Relaxed structures: Pa-3 RuTe2(100) on Pm-3m BaSnO3(100)

2 cells of RuTe2(100) on 5 of BaSnO3(100), with [01-1] along [012]; the film is strained by +1.6% and +1.6% in the plane and −0.6% along its normal. The learned potential PET-MAD placed the film on the substrate, for up to three pairs of terminations. DFT then relaxed up to 6 Å on each side of the interface, with the rest of the substrate held and the rest of the film rigid, and the same atoms of each slab alone.

The interface (25 Ba, 75 O, 28 Ru, 25 Sn and 56 Te atoms), relaxed in r2SCAN+rVV10:
209
Lattice="4.1233 8.2465 0 -8.2465 4.1233 0 0 0 56" pbc="T T F"
O -2.065 2.06 7.17
O -6.188 6.183 7.17
O -2.065 6.183 7.17
O 2.059 6.183 7.17
O -2.065 10.307 7.17
Ba -8.245 4.122 7.294
Ba -4.122 4.122 7.294
Ba 0.001 4.122 7.294
Ba -4.122 8.245 7.294
Ba 0.001 8.245 7.294
Sn -2.063 2.059 9.209
O 0 2.06 9.23
O -6.184 4.122 9.231
O -2.061 4.122 9.231
Sn -6.186 6.183 9.209
O -4.123 6.183 9.23
Sn -2.063 6.183 9.209
O 0 6.183 9.23
Sn 2.061 6.183 9.209
O -6.184 8.245 9.231
O -2.061 8.245 9.231
O 2.062 8.245 9.231
O -4.123 10.307 9.23
Sn -2.063 10.306 9.209
O 0 10.307 9.23
O -2.063 2.062 11.28
Ba -4.126 4.12 11.309
Ba -0.003 4.12 11.309
O -6.186 6.185 11.28
O -2.063 6.185 11.28
O 2.061 6.185 11.28
Ba -4.126 8.244 11.309
Ba -0.002 8.244 11.309
Ba 4.121 8.244 11.309
O -2.063 10.309 11.28
O -4.123 2.062 13.343
Sn -2.062 2.062 13.343
O 0 2.062 13.343
O -6.185 4.123 13.343
O -2.062 4.123 13.343
O 2.062 4.123 13.343
Sn -6.185 6.185 13.343
O -4.123 6.185 13.343
Sn -2.062 6.185 13.343
O 0 6.185 13.343
Sn 2.062 6.185 13.343
O -2.062 8.247 13.343
O 2.062 8.246 13.343
O -4.123 10.308 13.343
Sn -2.062 10.308 13.343
Ba 0 0 15.405
O -2.062 2.062 15.405
Ba -4.123 4.123 15.405
Ba 0 4.123 15.405
O -6.185 6.185 15.405
O -2.062 6.185 15.405
O 2.062 6.185 15.405
Ba -4.123 8.246 15.405
Ba 0 8.246 15.405
O -2.062 10.308 15.405
O -4.123 2.062 17.466
Sn -2.062 2.062 17.466
O 0 2.062 17.466
O -6.185 4.123 17.466
O -2.062 4.123 17.466
O 2.062 4.123 17.466
Sn -6.185 6.185 17.466
O -4.123 6.185 17.466
Sn -2.062 6.185 17.466
O 0 6.185 17.466
Sn 2.062 6.185 17.466
O -2.062 8.247 17.466
O 2.062 8.246 17.466
O -4.123 10.308 17.466
Sn -2.062 10.308 17.466
Ba 0 0 19.528
O -2.062 2.062 19.528
Ba -4.123 4.123 19.528
Ba 0 4.123 19.528
O -6.185 6.185 19.528
O -2.062 6.185 19.528
O 2.062 6.185 19.528
Ba -4.123 8.246 19.528
Ba 0 8.246 19.528
O -2.062 10.308 19.528
O -0.009 2.078 21.541
O -6.177 4.115 21.522
Sn -2.063 2.062 21.573
O -2.09 4.133 21.586
Sn -6.194 6.173 21.582
O -4.112 6.202 21.645
Sn -2.05 6.186 21.596
O 0.001 6.172 21.557
Sn 2.052 6.188 21.602
O -6.178 8.244 21.623
O -2.058 8.243 21.59
O 2.066 8.244 21.57
O -4.14 10.307 21.591
Sn -2.071 10.31 21.574
O -0.005 10.287 21.597
O -2.018 2.053 23.612
Ba -4.153 4.111 23.638
Ba -0.003 4.086 23.643
O -6.306 6.03 23.609
Ba -4.124 8.27 23.639
Ba 0.023 8.276 23.65
O -2.135 10.358 23.622
O -1.87 6.193 23.71
O 1.973 6.266 23.705
Ba 4.093 8.24 23.687
O 2.061 4.121 25.334
O -4.208 6.195 25.409
O -4.115 2.12 25.497
Sn -2.072 2.064 25.649
O -2.012 4.121 25.646
Sn -6.234 6.21 25.64
Sn -2.016 10.316 25.648
O -0.034 2.034 25.702
Sn -2.264 6.163 25.705
O 2.001 8.235 25.658
O -1.925 8.251 25.672
O -6.155 4.105 25.826
Sn 2.202 6.136 25.781
O -4.039 10.195 25.834
O 0.771 5.877 27.104
Te -0.082 0.268 28.327
Te 0.53 8.935 28.328
Te -5.708 6.811 28.422
Te -2.114 6.514 28.465
Ru 0.37 6.425 29.069
Ru -1.693 2.18 29.229
Ru -5.876 4.331 29.202
Ru -3.77 8.398 29.177
Te 0.329 3.823 29.784
Te -3.255 4.248 29.809
Te 2.947 6.365 29.824
Te -1.708 9.992 29.816
Te -2.215 1.194 31.494
Te -6.866 4.841 31.473
Te -0.622 6.911 31.463
Te -4.264 7.399 31.485
Ru 1.414 3.295 32.225
Ru -2.707 5.366 32.233
Ru 3.471 7.41 32.263
Ru -0.649 9.475 32.266
Te -1.156 3.323 33.051
Te -4.75 3.8 33.051
Te 1.437 5.851 33.064
Te -3.213 9.506 33.064
Te -0.133 0.218 34.646
Te -2.194 6.403 34.646
Te -5.794 6.89 34.642
Te 0.391 8.952 34.642
Ru -1.688 2.259 35.446
Ru -5.808 4.325 35.442
Ru 0.377 6.387 35.442
Ru -3.75 8.444 35.446
Te 0.36 3.814 36.244
Te -3.236 4.304 36.244
Te 2.948 6.365 36.244
Te -1.702 9.999 36.244
Te -2.208 1.211 37.836
Te -6.855 4.846 37.834
Te -0.67 6.907 37.834
Te -4.269 7.396 37.836
Ru 1.407 3.29 38.635
Ru -2.714 5.354 38.635
Ru 3.47 7.416 38.635
Ru -0.655 9.475 38.635
Te -1.165 3.309 39.436
Te -4.76 3.801 39.433
Te 1.425 5.862 39.433
Te -3.227 9.494 39.436
Te -0.133 0.218 41.028
Te -2.194 6.403 41.028
Te -5.794 6.89 41.024
Te 0.391 8.952 41.024
Ru -1.688 2.259 41.828
Ru -5.808 4.325 41.823
Ru 0.377 6.387 41.823
Ru -3.75 8.444 41.828
Te 0.36 3.814 42.625
Te -3.236 4.304 42.625
Te 2.948 6.365 42.625
Te -1.702 9.999 42.625
Te -2.208 1.211 44.217
Te -6.855 4.846 44.215
Te -0.67 6.907 44.215
Te -4.269 7.396 44.217
Ru 1.407 3.294 45.011
Ru -2.715 5.346 45.012
Ru 3.47 7.407 45.012
Ru -0.655 9.479 45.011
Te -1.143 3.334 45.777
Te -4.731 3.786 45.779
Te 1.454 5.848 45.779
Te -3.204 9.519 45.777
Te -0.1 0.229 47.494
Te -2.162 6.414 47.494
Te -5.758 6.894 47.491
Te 0.427 8.956 47.491
Ru -1.639 2.357 48.048
Ru -3.7 8.542 48.048
Ru -5.714 4.268 48.05
Ru 0.471 6.33 48.05
Te 0.3 3.855 48.971
Te -3.265 4.234 48.973
Te 2.92 6.296 48.973
Te -1.761 10.04 48.971

The strained slab of Pa-3 RuTe2(100) alone (28 Ru and 56 Te atoms), relaxed in r2SCAN+rVV10:
84
Lattice="4.1233 8.2465 0 -8.2465 4.1233 0 0 0 34.56" pbc="T T F"
Te -0.168 0.251 6.957
Te -2.229 6.436 6.957
Te -5.787 6.8 6.957
Te 0.398 8.861 6.956
Ru -1.808 2.132 7.86
Ru -5.97 4.31 7.86
Ru 0.215 6.372 7.86
Ru -3.869 8.317 7.86
Te 0.247 3.763 8.445
Te -3.347 4.239 8.445
Te 2.838 6.3 8.445
Te -1.814 9.948 8.445
Te -6.971 4.793 10.119
Te -0.786 6.855 10.119
Te -4.381 7.33 10.119
Te 1.804 9.391 10.119
Ru 1.307 3.233 10.887
Ru -2.817 5.299 10.888
Ru 3.367 7.361 10.888
Ru -0.755 9.417 10.887
Te -1.265 3.258 11.697
Te -4.859 3.735 11.696
Te 1.326 5.796 11.696
Te -3.327 9.443 11.697
Te -0.239 0.158 13.289
Te -2.301 6.343 13.289
Te -5.901 6.83 13.285
Te 0.284 8.892 13.285
Ru -1.795 2.199 14.089
Ru -5.914 4.265 14.085
Ru 0.271 6.326 14.085
Ru -3.856 8.383 14.089
Te 0.253 3.754 14.886
Te -3.343 4.243 14.886
Te 2.842 6.305 14.886
Te -1.808 9.939 14.886
Te -6.961 4.785 16.477
Te -0.776 6.847 16.477
Te -4.376 7.336 16.479
Te 1.809 9.397 16.479
Ru 1.3 3.23 17.278
Ru -2.821 5.294 17.277
Ru 3.364 7.356 17.277
Ru -0.761 9.415 17.278
Te -1.271 3.248 18.079
Te -4.867 3.74 18.076
Te 1.318 5.802 18.076
Te -3.333 9.433 18.079
Te -0.239 0.158 19.67
Te -2.301 6.343 19.67
Te -5.901 6.83 19.666
Te 0.284 8.892 19.666
Ru -1.795 2.199 20.47
Ru -5.914 4.265 20.466
Ru 0.271 6.326 20.466
Ru -3.856 8.383 20.47
Te 0.253 3.754 21.268
Te -3.343 4.243 21.268
Te 2.842 6.305 21.268
Te -1.808 9.939 21.268
Te -6.961 4.785 22.858
Te -0.776 6.847 22.858
Te -4.376 7.336 22.86
Te 1.809 9.397 22.86
Ru 1.3 3.233 23.654
Ru -2.822 5.285 23.655
Ru 3.363 7.347 23.655
Ru -0.762 9.418 23.654
Te -1.249 3.274 24.42
Te -4.837 3.725 24.422
Te 1.348 5.787 24.422
Te -3.311 9.459 24.42
Te -0.206 0.169 26.136
Te -2.268 6.354 26.136
Te -5.864 6.834 26.133
Te 0.321 8.895 26.133
Ru -1.745 2.297 26.69
Ru -5.821 4.207 26.693
Ru 0.364 6.269 26.693
Ru -3.807 8.482 26.69
Te 0.194 3.795 27.614
Te -3.371 4.174 27.616
Te 2.814 6.235 27.616
Te -1.868 9.98 27.614

The interface (25 Ba, 75 O, 28 Ru, 25 Sn and 56 Te atoms), relaxed in r2SCAN+rVV10:
209
Lattice="4.1233 8.2465 0 -8.2465 4.1233 0 0 0 56" pbc="T T F"
Sn -2.063 2.06 6.931
O -0.001 2.059 6.912
O -6.182 4.122 6.912
O -2.059 4.122 6.912
Sn -6.187 6.184 6.931
O -4.124 6.182 6.912
Sn -2.063 6.184 6.931
O -0.001 6.182 6.912
Sn 2.06 6.184 6.931
O -6.182 8.245 6.912
O -2.059 8.245 6.912
O 2.064 8.245 6.912
O -4.124 10.306 6.912
Sn -2.063 10.307 6.931
O -0.001 10.306 6.912
Ba -4.125 4.12 8.903
Ba -0.002 4.12 8.903
Ba -4.125 8.243 8.903
Ba -0.002 8.243 8.903
Ba 4.122 8.243 8.903
O -2.062 2.061 8.957
O -6.185 6.184 8.957
O -2.062 6.184 8.957
O 2.062 6.184 8.957
O -2.062 10.307 8.957
O -4.123 2.061 11.013
Sn -2.061 2.06 11.019
O 0.001 2.061 11.013
O -6.183 4.122 11.014
O -2.059 4.122 11.014
Sn -6.184 6.183 11.019
O -4.123 6.184 11.013
Sn -2.061 6.183 11.019
O 0.001 6.184 11.013
Sn 2.062 6.183 11.019
O -6.183 8.245 11.014
O -2.059 8.245 11.014
O 2.064 8.245 11.014
O -4.122 10.308 11.013
Sn -2.061 10.306 11.019
Ba 0 0 13.073
O -2.062 2.062 13.073
Ba -4.123 4.123 13.073
Ba 0 4.123 13.073
O -6.185 6.185 13.073
O -2.062 6.185 13.073
O 2.062 6.185 13.073
Ba -4.123 8.246 13.073
Ba 0 8.246 13.073
O -2.062 10.308 13.073
O -4.123 2.062 15.135
Sn -2.062 2.062 15.135
O 0 2.062 15.135
O -6.185 4.123 15.135
O -2.062 4.123 15.135
O 2.062 4.123 15.135
Sn -6.185 6.185 15.135
O -4.123 6.185 15.135
Sn -2.062 6.185 15.135
O 0 6.185 15.135
Sn 2.062 6.185 15.135
O -2.062 8.247 15.135
O 2.062 8.246 15.135
O -4.123 10.308 15.135
Sn -2.062 10.308 15.135
Ba 0 0 17.197
O -2.062 2.062 17.197
Ba -4.123 4.123 17.197
Ba 0 4.123 17.197
O -6.185 6.185 17.197
O -2.062 6.185 17.197
O 2.062 6.185 17.197
Ba -4.123 8.246 17.197
Ba 0 8.246 17.197
O -2.062 10.308 17.197
O -4.123 2.062 19.258
Sn -2.062 2.062 19.258
O 0 2.062 19.258
O -6.185 4.123 19.258
O -2.062 4.123 19.258
O 2.062 4.123 19.258
Sn -6.185 6.185 19.258
O -4.123 6.185 19.258
Sn -2.062 6.185 19.258
O 0 6.185 19.258
Sn 2.062 6.185 19.258
O -2.062 8.247 19.258
O 2.062 8.246 19.258
O -4.123 10.308 19.258
Sn -2.062 10.308 19.258
Ba 0.002 0.002 21.298
O -2.057 2.061 21.318
Ba -4.121 4.126 21.301
Ba 0.002 4.123 21.299
O -6.181 6.188 21.317
O -2.066 6.187 21.318
O 2.064 6.186 21.314
Ba -4.121 8.245 21.3
Ba 0.001 8.247 21.295
O -2.058 10.304 21.314
O -6.176 4.129 23.345
O 0.005 6.193 23.346
Sn -2.058 2.065 23.395
O 0 2.065 23.373
O -2.062 4.125 23.363
Sn -6.181 6.186 23.397
O -4.117 6.19 23.383
Sn -2.058 6.186 23.397
Sn 2.068 6.179 23.386
O -6.181 8.242 23.357
O -2.066 8.249 23.373
O 2.077 8.246 23.368
O -4.12 10.308 23.352
Sn -2.058 10.315 23.387
O 0.004 10.3 23.354
Ba -8.238 4.121 25.303
Ba -4.124 4.114 25.325
Ba -0.002 4.146 25.311
Ba 0.021 8.244 25.27
Ba -4.108 8.269 25.316
O -2.08 2.07 25.439
O -6.184 6.176 25.434
O -2.029 6.177 25.439
O 2.072 6.152 25.422
O -2.071 10.347 25.419
Te 0.535 2.351 28.426
Te 2.017 8.196 28.447
Te -4.175 6.13 28.452
Te -1.56 8.54 28.474
Ru -7.898 3.989 29.329
Ru -1.731 6.057 29.32
Ru -5.811 8.014 29.321
Ru 0.376 10.064 29.327
Te -1.689 3.443 29.899
Te -5.289 3.911 29.916
Te 0.893 5.985 29.903
Te -3.773 9.646 29.927
Te -0.671 0.358 31.59
Te -2.722 6.536 31.589
Te -6.321 7.015 31.586
Te -0.139 9.077 31.592
Ru -0.633 2.917 32.355
Ru -4.759 4.982 32.357
Ru 1.424 7.046 32.356
Ru -2.7 9.104 32.36
Te -3.205 2.944 33.166
Te -6.803 3.421 33.164
Te -0.614 5.48 33.165
Te -5.271 9.127 33.167
Te 0.402 2.39 34.753
Te -4.245 6.027 34.757
Te 1.94 8.088 34.757
Te -1.66 8.575 34.753
Ru -3.739 1.882 35.557
Ru -7.858 3.948 35.553
Ru -1.673 6.01 35.553
Ru -5.8 8.067 35.557
Te -1.69 3.438 36.355
Te -5.287 3.927 36.355
Te 0.898 5.989 36.355
Te -3.752 9.622 36.355
Te -0.659 0.346 37.945
Te -2.72 6.531 37.945
Te -6.32 7.019 37.947
Te -0.135 9.081 37.947
Ru -0.643 2.913 38.746
Ru -4.765 4.978 38.745
Ru 1.42 7.039 38.745
Ru -2.705 9.098 38.746
Te -3.215 2.932 39.547
Te -6.811 3.424 39.544
Te -0.626 5.485 39.544
Te -5.277 9.117 39.547
Te 0.402 2.39 41.135
Te -4.245 6.027 41.139
Te 1.94 8.088 41.139
Te -1.66 8.575 41.135
Ru -3.739 1.882 41.938
Ru -7.858 3.948 41.934
Ru -1.673 6.01 41.934
Ru -5.8 8.067 41.938
Te -1.69 3.438 42.736
Te -5.287 3.927 42.736
Te 0.898 5.989 42.736
Te -3.752 9.622 42.736
Te -0.659 0.346 44.326
Te -2.72 6.531 44.326
Te -6.32 7.019 44.328
Te -0.135 9.081 44.328
Ru -0.644 2.917 45.122
Ru -4.765 4.969 45.123
Ru 1.42 7.03 45.123
Ru -2.705 9.102 45.122
Te -3.193 2.958 45.888
Te -6.781 3.409 45.89
Te -0.596 5.471 45.89
Te -5.255 9.142 45.888
Te 0.439 2.394 47.602
Te -4.212 6.037 47.605
Te 1.973 8.099 47.605
Te -1.623 8.579 47.602
Ru -3.689 1.98 48.159
Ru -7.764 3.891 48.161
Ru -1.579 5.953 48.161
Ru -5.75 8.165 48.159
Te -1.75 3.479 49.082
Te -5.315 3.857 49.084
Te 0.87 5.919 49.084
Te -3.812 9.664 49.082
